Relaxed structures from a DFT study of P on Ge's site in SiGe (F-43m)

They can include metastable forms and reference structures, such as a clean host or a free molecule. Learned potentials proposed many of the starting structures, and made any amorphous part.

A periodic cell (Ge127PSi128, charge +1), relaxed in HSE06:
256
Lattice="-11.1025 11.1025 11.1025 11.1025 -11.1025 11.1025 11.1025 11.1025 -11.1025" pbc="T T T"
Si 9.715 9.716 -9.715
Ge 8.327 8.329 -8.326
Ge 8.327 13.876 -8.328
Si 9.715 6.941 -6.939
Si 6.94 9.716 -6.937
Si 6.939 15.262 -6.939
Ge 5.551 8.329 -5.55
Ge 5.55 13.876 -5.551
Ge 8.331 5.557 -5.546
Ge 13.879 5.553 -5.55
Ge 11.104 8.328 -5.55
Ge 8.331 11.103 -5.547
Si 9.716 4.165 -4.161
Si 15.265 4.17 -4.157
Si 6.938 6.941 -4.163
Si 12.49 6.94 -4.162
Si 4.162 9.716 -4.163
Si 9.721 9.714 -4.157
Si 6.939 12.49 -4.163
Si 4.163 15.264 -4.163
Ge 8.331 2.78 -2.77
Ge 13.879 2.777 -2.773
Ge 5.553 5.541 -2.785
Ge 11.104 5.553 -2.773
Ge 2.776 8.325 -2.777
Ge 8.328 8.328 -2.774
Ge 5.55 11.103 -2.775
Ge 2.773 13.877 -2.773
Ge 2.771 19.425 -2.77
Si 4.163 1.388 -1.384
Si 9.715 1.388 -1.386
Si 15.265 1.387 -1.388
Si 1.388 4.163 -1.389
Si 6.938 4.164 -1.386
Si 12.49 4.165 -1.387
Si 18.041 4.162 -1.388
Si 4.162 6.932 -1.394
Si 9.715 6.94 -1.387
Si 1.389 9.715 -1.388
Si 6.937 9.714 -1.388
Si 4.164 12.491 -1.388
Si 9.712 12.49 -1.388
Si 1.386 15.265 -1.387
Ge 2.775 -0.001 0.002
Ge 8.327 0.001 0.003
Ge 0.001 2.775 -0.001
Ge 5.552 2.776 0.003
Ge 11.104 2.777 0.001
Ge 16.654 2.773 0
Ge 2.776 5.549 -0.001
Ge 8.328 5.553 0.001
Ge 13.88 5.551 0.003
Ge 0.004 8.322 -0.004
Ge 5.551 8.322 -0.004
Ge 11.102 8.33 0.003
Ge 2.777 11.102 0
Ge 8.324 11.103 -0.001
Ge -0.001 13.876 0.003
Ge 5.551 13.883 -0.004
Ge 2.774 16.652 0.001
Ge -0.002 19.428 0.001
Si 4.161 -1.39 1.389
Si 9.715 -1.389 1.389
Si 15.264 -1.386 1.386
Si 1.387 1.388 1.389
Si 6.94 1.39 1.39
Si 12.489 1.387 1.388
Si 18.043 1.386 1.386
Si -1.388 4.162 1.388
Si 4.162 4.164 1.389
Si 9.721 4.17 1.388
Si 15.265 4.159 1.388
Si 1.389 6.939 1.388
Si 6.937 6.939 1.388
Si 12.503 6.952 1.384
Si -1.377 9.713 1.387
Si 4.164 9.713 1.386
Si 9.71 9.714 1.388
Si 1.391 12.491 1.388
Si 6.937 12.492 1.386
Si 4.164 15.266 1.387
Si 1.381 18.035 1.388
Ge 13.877 -2.773 2.775
Ge -0.001 0 2.776
Ge 5.551 0 2.776
Ge 11.102 0 2.776
Ge 16.653 0 2.776
Ge 2.77 2.78 2.776
Ge 8.331 2.78 2.776
Ge 13.877 2.773 2.777
Ge 16.653 5.545 2.776
Ge -0.011 5.561 2.773
Ge 5.551 5.551 2.776
Ge 11.112 5.561 2.778
Ge 2.777 8.326 2.775
Ge 8.324 8.326 2.777
Ge 0.006 11.103 2.776
Ge 5.551 11.103 2.776
Ge 11.095 11.102 2.776
Ge -2.788 13.866 2.797
Ge 2.778 13.879 2.777
Ge 8.324 13.879 2.775
Ge -0.01 16.644 2.778
Ge 2.771 19.425 2.776
Si 4.162 -4.164 4.163
Si 15.265 -4.159 4.164
Si 1.387 -1.388 4.163
Si 6.94 -1.39 4.162
Si 12.489 -1.387 4.164
Si -1.388 1.387 4.164
Si 4.161 1.39 4.162
Si 9.714 1.388 4.163
Si 15.263 1.386 4.166
Si 1.38 4.17 4.164
Si 6.939 4.164 4.163
Si 12.489 4.161 4.164
Si 4.164 6.939 4.164
Si 9.712 6.938 4.164
Si 15.264 6.927 4.165
Si -1.402 6.953 4.168
Si 1.392 9.714 4.164
Si 6.937 9.713 4.166
Si 12.478 9.713 4.165
Si -1.377 12.492 4.165
Si 4.165 12.492 4.166
Si 9.71 12.491 4.164
Si -4.163 15.277 4.165
Si 1.389 15.267 4.164
Ge 13.88 -5.551 5.549
Ge 5.552 -2.776 5.549
Ge 2.774 0.001 5.549
Ge 8.327 -0.001 5.549
Ge 5.55 2.776 5.549
Ge -2.779 5.551 5.549
Ge -0.001 8.33 5.549
Ge -2.788 11.123 5.539
Ge -5.531 13.866 5.539
Ge 11.104 -2.777 5.551
Ge 13.873 0 5.556
Ge -0.003 2.777 5.55
Ge 11.1 2.774 5.553
Ge 8.325 5.549 5.553
Ge 13.873 5.546 5.556
Ge 2.773 5.553 5.551
Ge 5.551 8.322 5.556
Ge 11.097 8.322 5.556
Ge 2.778 11.103 5.552
Ge 8.324 11.101 5.552
Ge 0.005 13.883 5.556
Ge 5.551 13.883 5.556
Si 9.715 -6.94 6.939
Si 6.938 -4.164 6.937
Si 12.49 -4.165 6.939
Si 4.162 -1.388 6.935
Si 9.714 -1.388 6.938
Si 1.386 1.388 6.937
Si 6.939 1.388 6.935
Si 12.483 1.388 6.946
Si -1.389 4.165 6.938
Si 4.163 4.164 6.938
Si 9.713 4.163 6.941
Si 1.386 6.94 6.939
Si 6.939 6.932 6.946
Si 12.488 6.937 6.941
Si -4.16 6.953 6.926
Si -1.402 9.711 6.926
Si 4.164 9.714 6.94
Si 9.712 9.715 6.94
Si 1.389 12.49 6.94
Si 6.938 12.491 6.94
Si -6.941 9.713 6.951
Si -4.163 12.492 6.951
Ge 11.104 -5.553 8.325
Ge 5.553 -5.541 8.337
Ge 2.777 -2.773 8.327
Ge 8.331 -2.78 8.322
Ge 0.009 0.002 8.337
Ge 5.55 0 8.321
Ge 11.092 -0.002 8.337
Ge -2.777 2.777 8.325
Ge 2.77 2.78 8.322
Ge 8.323 2.773 8.327
Ge 5.548 5.541 8.337
Ge 11.1 5.549 8.329
Ge -5.554 5.561 8.317
Ge -0.003 5.553 8.325
Ge -2.778 8.33 8.327
Ge 2.774 8.328 8.325
Ge 8.325 8.325 8.329
Ge -5.552 11.103 8.334
Ge -0.01 11.105 8.317
Ge 5.551 11.102 8.327
Ge -8.325 13.876 8.327
Si 9.716 -4.165 9.713
Si 4.158 -4.15 9.728
Si 1.4 -1.392 9.728
Si 6.939 -1.389 9.704
Si 4.161 1.389 9.703
Si 9.7 1.392 9.729
Si 6.943 4.15 9.729
Si -4.164 4.17 9.708
Si 1.385 4.165 9.713
Si -6.939 6.939 9.717
Si -1.389 6.94 9.714
Si 4.163 6.941 9.714
Si 9.714 6.938 9.716
Si -9.716 9.715 9.717
Si -4.163 9.714 9.719
Si 1.381 9.714 9.708
Si 6.939 9.715 9.714
Ge 8.331 -5.557 11.098
Ge 5.571 -2.764 11.115
Ge 2.787 0.02 11.115
Ge 8.314 -0.021 11.115
Ge -0.006 2.78 11.098
Ge 5.53 2.764 11.115
Ge -2.777 5.553 11.101
Ge 2.771 5.556 11.098
Ge 8.324 5.551 11.105
Ge -5.553 8.326 11.105
Ge -0.002 8.328 11.101
Ge 5.55 8.329 11.102
Ge 2.771 11.102 11.098
Ge 8.331 11.103 11.098
Si 6.94 -4.175 12.489
Si 4.19 -1.36 12.518
Si 1.376 1.389 12.489
Si 6.911 1.36 12.518
Si 9.701 4.15 12.487
Si -1.39 4.164 12.49
Si 4.161 4.175 12.49
Si -4.163 6.939 12.491
Si 1.387 6.941 12.491
Si 6.939 6.943 12.49
Ge 2.787 -2.764 13.899
Ge 8.314 -2.764 13.858
P 5.55 0 13.878
Ge 2.787 2.763 13.858
Ge 0.009 5.541 13.876
Ge -5.552 5.551 13.878
Ge 5.551 5.558 13.878
Ge -2.772 8.322 13.879
Si 6.911 -1.36 15.239
Si 4.19 1.36 15.238
Si 1.401 4.15 15.27
Si -4.165 4.164 15.267
Si -1.382 6.932 15.267
Ge 5.53 -2.764 16.642
Ge 2.787 -0.021 16.642
Ge 0 2.773 16.651
Ge -2.775 5.549 16.653
Si 1.401 1.392 18.028
Si 4.159 4.15 18.028
Ge 0.01 -0.002 19.419
Ge -2.775 2.775 19.428
Si -1.381 1.388 20.81

A periodic cell (Ge127PSi128, charge +1), relaxed in DD-r2SCAN (7.7% exact exchange):
256
Lattice="-11.077 11.077 11.077 11.077 -11.077 11.077 11.077 11.077 -11.077" pbc="T T T"
Si 9.692 9.693 -9.693
Ge 8.308 8.31 -8.307
Ge 8.308 13.844 -8.308
Si 9.692 6.925 -6.923
Si 6.924 9.694 -6.921
Si 6.923 15.227 -6.923
Ge 8.311 5.543 -5.534
Ge 13.847 5.54 -5.537
Ge 5.539 8.31 -5.538
Ge 11.078 8.309 -5.537
Ge 8.311 11.077 -5.534
Ge 5.537 13.844 -5.538
Si 9.694 4.156 -4.152
Si 6.922 6.925 -4.153
Si 12.462 6.924 -4.153
Si 4.153 9.693 -4.153
Si 6.923 12.461 -4.153
Si 4.153 15.229 -4.153
Si 15.23 4.16 -4.147
Si 9.698 9.692 -4.147
Ge 8.311 2.774 -2.764
Ge 13.847 2.771 -2.767
Ge 5.54 5.529 -2.779
Ge 11.078 5.54 -2.767
Ge 2.77 8.306 -2.771
Ge 8.309 8.309 -2.767
Ge 5.538 11.077 -2.769
Ge 2.767 13.845 -2.767
Ge 2.764 19.38 -2.764
Si 4.153 1.385 -1.38
Si 9.692 1.385 -1.383
Si 15.23 1.384 -1.385
Si 1.385 4.153 -1.386
Si 6.922 4.154 -1.383
Si 12.462 4.155 -1.384
Si 17.999 4.152 -1.385
Si 4.153 6.917 -1.391
Si 9.693 6.924 -1.384
Si 1.386 9.692 -1.385
Si 6.922 9.692 -1.385
Si 4.154 12.462 -1.385
Si 9.69 12.462 -1.385
Si 1.383 15.23 -1.384
Ge 2.768 -0.001 0.003
Ge 8.308 0.001 0.003
Ge 0.001 2.768 -0.001
Ge 5.539 2.77 0.003
Ge 11.078 2.771 0.001
Ge 16.616 2.767 0
Ge 2.77 5.537 -0.001
Ge 8.309 5.54 0.001
Ge 13.848 5.538 0.003
Ge 0.004 8.303 -0.004
Ge 5.538 8.303 -0.004
Ge 11.076 8.31 0.003
Ge 2.771 11.076 0
Ge 8.305 11.078 0
Ge -0.001 13.844 0.003
Ge 5.538 13.851 -0.004
Ge 2.767 16.614 0.001
Ge -0.002 19.383 0.001
Si 4.151 -1.387 1.386
Si 9.692 -1.385 1.386
Si 15.228 -1.383 1.383
Si 1.384 1.385 1.386
Si 6.924 1.387 1.386
Si 12.461 1.384 1.384
Si 18.001 1.383 1.383
Si 15.23 4.15 1.385
Si -1.385 4.152 1.385
Si 4.153 4.154 1.386
Si 9.698 4.16 1.384
Si 1.386 6.923 1.385
Si 6.922 6.923 1.384
Si 12.474 6.936 1.38
Si -1.374 9.691 1.384
Si 4.155 9.69 1.383
Si 9.688 9.692 1.384
Si 1.388 12.462 1.385
Si 6.921 12.464 1.383
Si 4.154 15.231 1.384
Si 1.378 17.994 1.384
Ge 13.845 -2.767 2.769
Ge -0.001 0 2.769
Ge 5.538 0 2.769
Ge 11.076 0 2.77
Ge 16.615 0 2.769
Ge 2.764 2.774 2.769
Ge 8.311 2.774 2.77
Ge 13.845 2.767 2.77
Ge -0.01 5.548 2.767
Ge 5.538 5.538 2.77
Ge 11.086 5.548 2.772
Ge 16.615 5.532 2.769
Ge 2.771 8.307 2.769
Ge 8.305 8.307 2.77
Ge 0.006 11.077 2.77
Ge 5.538 11.077 2.769
Ge 11.07 11.077 2.769
Ge -2.781 13.835 2.789
Ge 2.771 13.847 2.77
Ge 8.305 13.847 2.769
Ge -0.01 16.606 2.772
Ge 2.764 19.38 2.769
Si 4.153 -4.154 4.153
Si 15.23 -4.15 4.154
Si 1.384 -1.385 4.153
Si 6.924 -1.387 4.153
Si 12.461 -1.384 4.155
Si -1.385 1.384 4.155
Si 4.151 1.387 4.153
Si 9.692 1.385 4.153
Si 15.228 1.383 4.156
Si 1.377 4.16 4.155
Si 6.923 4.154 4.153
Si 12.461 4.152 4.154
Si -1.398 6.936 4.158
Si 4.154 6.923 4.155
Si 9.69 6.923 4.154
Si 15.229 6.912 4.155
Si 1.388 9.692 4.154
Si 6.921 9.69 4.156
Si 12.45 9.691 4.155
Si -1.374 12.463 4.155
Si 4.155 12.464 4.156
Si 9.688 12.462 4.154
Si -4.153 15.242 4.155
Si 1.386 15.231 4.154
Ge 5.539 -2.77 5.536
Ge 11.078 -2.771 5.538
Ge 2.768 0.001 5.536
Ge 8.308 -0.001 5.536
Ge 13.841 0 5.543
Ge -0.003 2.771 5.538
Ge 5.537 2.77 5.536
Ge 11.074 2.768 5.54
Ge -2.772 5.538 5.536
Ge 2.767 5.54 5.538
Ge 8.306 5.537 5.54
Ge 13.841 5.534 5.543
Ge -0.001 8.31 5.536
Ge 5.538 8.303 5.543
Ge 11.071 8.303 5.543
Ge -2.781 11.097 5.527
Ge 2.771 11.078 5.539
Ge 8.305 11.076 5.539
Ge -5.519 13.835 5.527
Ge 0.004 13.851 5.543
Ge 5.538 13.851 5.543
Si 9.693 -6.924 6.923
Si 6.922 -4.154 6.921
Si 12.462 -4.155 6.923
Si 4.153 -1.385 6.919
Si 9.692 -1.385 6.922
Si 1.384 1.385 6.921
Si 6.923 1.385 6.919
Si 12.454 1.385 6.93
Si -1.386 4.155 6.923
Si 4.153 4.154 6.921
Si 9.691 4.153 6.925
Si -4.15 6.936 6.911
Si 1.383 6.924 6.923
Si 6.923 6.917 6.93
Si 12.459 6.921 6.925
Si -6.925 9.691 6.935
Si -1.398 9.688 6.911
Si 4.154 9.692 6.924
Si 9.69 9.692 6.924
Si -4.153 12.463 6.935
Si 1.386 12.462 6.924
Si 6.922 12.462 6.924
Ge 5.54 -5.529 8.318
Ge 11.078 -5.54 8.306
Ge 2.771 -2.767 8.308
Ge 8.311 -2.774 8.303
Ge 0.009 0.002 8.318
Ge 5.538 0 8.302
Ge 11.067 -0.003 8.318
Ge -2.771 2.771 8.306
Ge 2.764 2.773 8.303
Ge 8.305 2.767 8.308
Ge -5.542 5.548 8.298
Ge -0.003 5.54 8.306
Ge 5.535 5.529 8.318
Ge 11.074 5.537 8.31
Ge -2.772 8.31 8.308
Ge 2.767 8.309 8.306
Ge 8.306 8.306 8.31
Ge -5.539 11.077 8.314
Ge -0.01 11.079 8.298
Ge 5.538 11.077 8.308
Ge -8.306 13.844 8.308
Si 9.694 -4.156 9.691
Si 4.149 -4.141 9.705
Si 1.397 -1.389 9.705
Si 6.924 -1.386 9.681
Si 4.152 1.386 9.681
Si 9.679 1.389 9.705
Si 6.927 4.141 9.705
Si -4.154 4.16 9.686
Si 1.382 4.156 9.691
Si -6.924 6.923 9.694
Si -1.386 6.924 9.691
Si 4.153 6.925 9.692
Si 9.691 6.922 9.693
Si -9.693 9.692 9.694
Si -4.154 9.692 9.697
Si 1.378 9.692 9.686
Si 6.923 9.693 9.692
Ge 8.311 -5.544 11.073
Ge 5.558 -2.758 11.089
Ge 2.78 0.02 11.089
Ge 8.296 -0.02 11.089
Ge -0.006 2.774 11.073
Ge 5.518 2.758 11.089
Ge -2.771 5.54 11.076
Ge 2.764 5.543 11.073
Ge 8.305 5.539 11.08
Ge -5.54 8.307 11.08
Ge -0.002 8.309 11.076
Ge 5.537 8.31 11.077
Ge 2.764 11.077 11.073
Ge 8.311 11.077 11.073
Si 6.924 -4.165 12.461
Si 4.178 -1.36 12.486
Si 1.373 1.386 12.461
Si 6.898 1.36 12.487
Si 9.679 4.141 12.458
Si -1.387 4.154 12.462
Si 4.152 4.165 12.461
Si -4.154 6.923 12.463
Si 1.384 6.925 12.462
Si 6.923 6.927 12.462
Ge 8.296 -2.758 13.827
P 5.538 0 13.846
Ge 2.78 2.758 13.827
Ge -5.539 5.538 13.846
Ge 0.009 5.529 13.844
Ge 5.538 5.545 13.847
Ge -2.766 8.303 13.846
Ge 2.78 -2.758 13.866
Si 6.898 -1.36 15.207
Si 4.178 1.36 15.206
Si 1.397 4.141 15.235
Si -4.155 4.154 15.232
Si -1.379 6.917 15.232
Ge 5.518 -2.758 16.604
Ge 2.78 -0.02 16.604
Ge -0.001 2.767 16.613
Ge -2.768 5.537 16.615
Ge 2.771 5.539 16.613
Si 1.397 1.389 17.988
Si 4.149 4.141 17.988
Ge 0.009 -0.003 19.375
Ge -2.768 2.768 19.383
Si -1.379 1.385 20.763

A periodic cell (Ge127PSi128, charge +1), relaxed in r2SCAN:
256
Lattice="-11.0935 11.0935 11.0935 11.0935 -11.0935 11.0935 11.0935 11.0935 -11.0935" pbc="T T T"
Si 9.706 9.708 -9.707
Ge 8.319 8.322 -8.319
Ge 8.319 13.864 -8.32
Si 9.706 6.935 -6.933
Si 15.252 6.933 -6.934
Si 6.934 9.708 -6.931
Si 12.478 9.706 -6.934
Si 6.933 15.249 -6.933
Ge 13.867 5.548 -5.545
Ge 8.323 5.552 -5.542
Ge 5.546 8.322 -5.546
Ge 11.094 8.321 -5.545
Ge 8.323 11.093 -5.542
Ge 5.545 13.865 -5.546
Si 9.708 4.162 -4.158
Si 15.252 4.166 -4.153
Si 6.932 6.935 -4.159
Si 12.48 6.934 -4.158
Si 4.158 9.708 -4.159
Si 9.712 9.706 -4.153
Si 6.933 12.479 -4.159
Si 4.159 15.252 -4.159
Ge 2.775 2.771 -2.773
Ge 8.323 2.778 -2.768
Ge 13.867 2.775 -2.771
Ge 5.548 5.537 -2.783
Ge 11.094 5.548 -2.771
Ge 2.773 8.319 -2.775
Ge 8.32 8.321 -2.771
Ge 5.546 11.093 -2.773
Ge 2.771 13.866 -2.771
Ge 2.768 19.409 -2.768
Si 4.158 1.387 -1.382
Si 9.706 1.387 -1.384
Si 15.252 1.386 -1.387
Si 1.386 4.159 -1.387
Si 6.932 4.16 -1.384
Si 12.48 4.161 -1.386
Si 18.026 4.158 -1.387
Si 4.158 6.927 -1.393
Si 9.707 6.934 -1.386
Si 1.387 9.707 -1.387
Si 6.931 9.706 -1.387
Si 4.16 12.481 -1.387
Si 9.704 12.48 -1.387
Si 1.384 15.253 -1.386
Ge 2.771 -0.001 0.003
Ge 8.319 0.001 0.003
Ge 0 2.772 -0.001
Ge 5.546 2.774 0.003
Ge 11.094 2.775 0.001
Ge 16.64 2.771 0
Ge 2.773 5.545 -0.001
Ge 8.32 5.548 0.001
Ge 13.868 5.546 0.003
Ge 0.004 8.316 -0.004
Ge 5.546 8.316 -0.004
Ge 11.092 8.322 0.003
Ge 2.774 11.093 0
Ge 8.317 11.094 0
Ge -0.001 13.864 0.003
Ge 5.545 13.871 -0.004
Ge 2.771 16.638 0.001
Ge -0.003 19.412 0.001
Si 4.157 -1.389 1.389
Si 9.706 -1.387 1.388
Si 15.25 -1.385 1.385
Si 1.385 1.387 1.388
Si 6.934 1.389 1.389
Si 12.479 1.386 1.387
Si 18.028 1.385 1.385
Si -1.388 4.158 1.387
Si 4.158 4.16 1.388
Si 9.712 4.166 1.387
Si 15.252 4.156 1.387
Si 1.387 6.933 1.387
Si 6.931 6.933 1.387
Si 12.492 6.946 1.383
Si -1.376 9.705 1.386
Si 4.16 9.705 1.385
Si 9.701 9.706 1.387
Si 1.39 12.48 1.387
Si 6.931 12.482 1.385
Si 4.16 15.254 1.387
Si 1.379 18.02 1.387
Ge 13.865 -2.771 2.773
Ge -0.001 0 2.774
Ge 5.545 0 2.774
Ge 11.092 0 2.774
Ge 16.639 0 2.774
Ge 2.768 2.778 2.774
Ge 8.323 2.778 2.774
Ge 13.865 2.771 2.775
Ge 5.546 5.547 2.774
Ge 16.639 5.54 2.774
Ge -0.011 5.556 2.771
Ge 11.102 5.556 2.776
Ge 2.774 8.319 2.773
Ge 8.317 8.319 2.775
Ge 0.005 11.093 2.774
Ge 5.545 11.093 2.774
Ge 11.086 11.093 2.774
Ge -2.786 13.855 2.794
Ge 2.774 13.867 2.775
Ge 8.317 13.867 2.773
Ge -0.011 16.631 2.776
Ge 2.768 19.409 2.774
Si 15.252 -4.156 4.161
Si 6.934 -1.389 4.159
Si 12.479 -1.386 4.161
Si -1.388 1.386 4.161
Si 4.157 1.389 4.159
Si 9.706 1.387 4.16
Si 15.25 1.385 4.163
Si 1.379 4.167 4.161
Si 6.933 4.16 4.16
Si 12.479 4.158 4.16
Si -1.401 6.946 4.165
Si 4.16 6.933 4.161
Si 9.704 6.933 4.16
Si 15.251 6.922 4.162
Si 1.39 9.706 4.161
Si 6.931 9.705 4.162
Si 12.467 9.705 4.162
Si -1.376 12.481 4.162
Si 4.16 12.482 4.162
Si 9.701 12.48 4.161
Si -4.16 15.265 4.162
Si 1.387 15.254 4.16
Ge 13.868 -5.547 5.545
Ge 5.546 -2.774 5.545
Ge 11.094 -2.775 5.546
Ge 2.771 0.001 5.545
Ge 8.319 -0.001 5.545
Ge -0.003 2.775 5.546
Ge 5.545 2.774 5.545
Ge 11.09 2.772 5.549
Ge -2.777 5.547 5.545
Ge 2.771 5.549 5.546
Ge 8.318 5.545 5.549
Ge -0.001 8.323 5.545
Ge -2.786 11.113 5.536
Ge 2.774 11.094 5.548
Ge 8.317 11.092 5.548
Ge -5.528 13.855 5.536
Ge 13.861 0 5.552
Ge 13.861 5.542 5.552
Ge 5.545 8.316 5.551
Ge 11.087 8.316 5.551
Ge 0.004 13.871 5.552
Ge 5.546 13.871 5.551
Si 9.707 -6.934 6.933
Si 6.932 -4.161 6.932
Si 12.479 -4.161 6.933
Si 4.158 -1.387 6.93
Si 9.706 -1.387 6.932
Si 1.385 1.387 6.932
Si 6.932 1.387 6.93
Si 12.472 1.387 6.94
Si -1.388 4.161 6.933
Si 4.159 4.161 6.932
Si 9.705 4.16 6.935
Si -4.157 6.946 6.921
Si 1.384 6.934 6.933
Si 6.933 6.927 6.94
Si 12.477 6.931 6.936
Si -6.936 9.705 6.945
Si -1.401 9.702 6.921
Si 4.16 9.706 6.934
Si 9.704 9.707 6.934
Si -4.16 12.481 6.945
Si 1.387 12.48 6.934
Si 6.931 12.48 6.934
Ge 5.548 -5.537 8.33
Ge 11.094 -5.549 8.319
Ge 2.775 -2.771 8.32
Ge 8.323 -2.778 8.316
Ge 0.008 0.003 8.33
Ge 5.545 0 8.314
Ge 11.083 -0.003 8.33
Ge -2.776 2.775 8.319
Ge 2.768 2.778 8.316
Ge 8.316 2.771 8.32
Ge -0.003 5.549 8.319
Ge 5.543 5.537 8.33
Ge 11.09 5.545 8.323
Ge -5.551 5.556 8.311
Ge -2.777 8.323 8.321
Ge 2.771 8.321 8.319
Ge 8.318 8.319 8.322
Ge -5.548 11.093 8.327
Ge -0.011 11.096 8.311
Ge 5.546 11.093 8.32
Si 9.707 -4.162 9.705
Si 4.154 -4.147 9.72
Si 1.398 -1.391 9.72
Si 6.933 -1.388 9.696
Si 4.157 1.388 9.696
Si 9.693 1.391 9.72
Si 6.937 4.147 9.72
Si -4.161 4.167 9.701
Si 1.384 4.162 9.705
Si -6.935 6.933 9.709
Si -1.388 6.934 9.706
Si 4.159 6.935 9.707
Si 9.705 6.932 9.708
Si -9.709 9.707 9.709
Si -4.161 9.706 9.711
Si 1.379 9.706 9.701
Si 6.933 9.707 9.707
Ge 8.323 -5.552 11.09
Ge 5.566 -2.762 11.105
Ge 2.783 0.02 11.105
Ge 8.308 -0.02 11.105
Ge -0.006 2.778 11.09
Ge 5.525 2.762 11.105
Ge -2.776 5.549 11.093
Ge 8.316 5.547 11.096
Ge 2.768 5.552 11.09
Ge -5.549 8.32 11.096
Ge -0.003 8.321 11.093
Ge 5.545 8.322 11.093
Ge 2.768 11.093 11.09
Ge 8.323 11.093 11.09
Si 6.933 -4.172 12.479
Si 4.184 -1.362 12.505
Si 1.374 1.388 12.479
Si 6.907 1.362 12.505
Si 9.693 4.147 12.476
Si -1.39 4.161 12.481
Si 4.158 4.172 12.479
Si -4.161 6.933 12.482
Si 1.385 6.935 12.481
Si 6.933 6.938 12.48
Ge 8.308 -2.762 13.847
Ge 2.783 2.762 13.847
Ge 2.783 -2.762 13.887
P 5.545 0 13.867
Ge -5.548 5.547 13.867
Ge 0.008 5.537 13.865
Ge 5.546 5.553 13.867
Ge -2.77 8.316 13.867
Si 6.908 -1.362 15.229
Si 4.183 1.362 15.229
Si 1.398 4.147 15.259
Si -4.162 4.16 15.254
Si -1.381 6.927 15.255
Ge 5.525 -2.762 16.629
Ge 2.783 -0.02 16.629
Ge -0.001 2.771 16.638
Ge -2.773 5.545 16.64
Si 1.398 1.391 18.015
Si 4.154 4.147 18.015
Ge 0.008 -0.003 19.404
Ge -2.773 2.772 19.412
Si -1.382 1.387 20.794
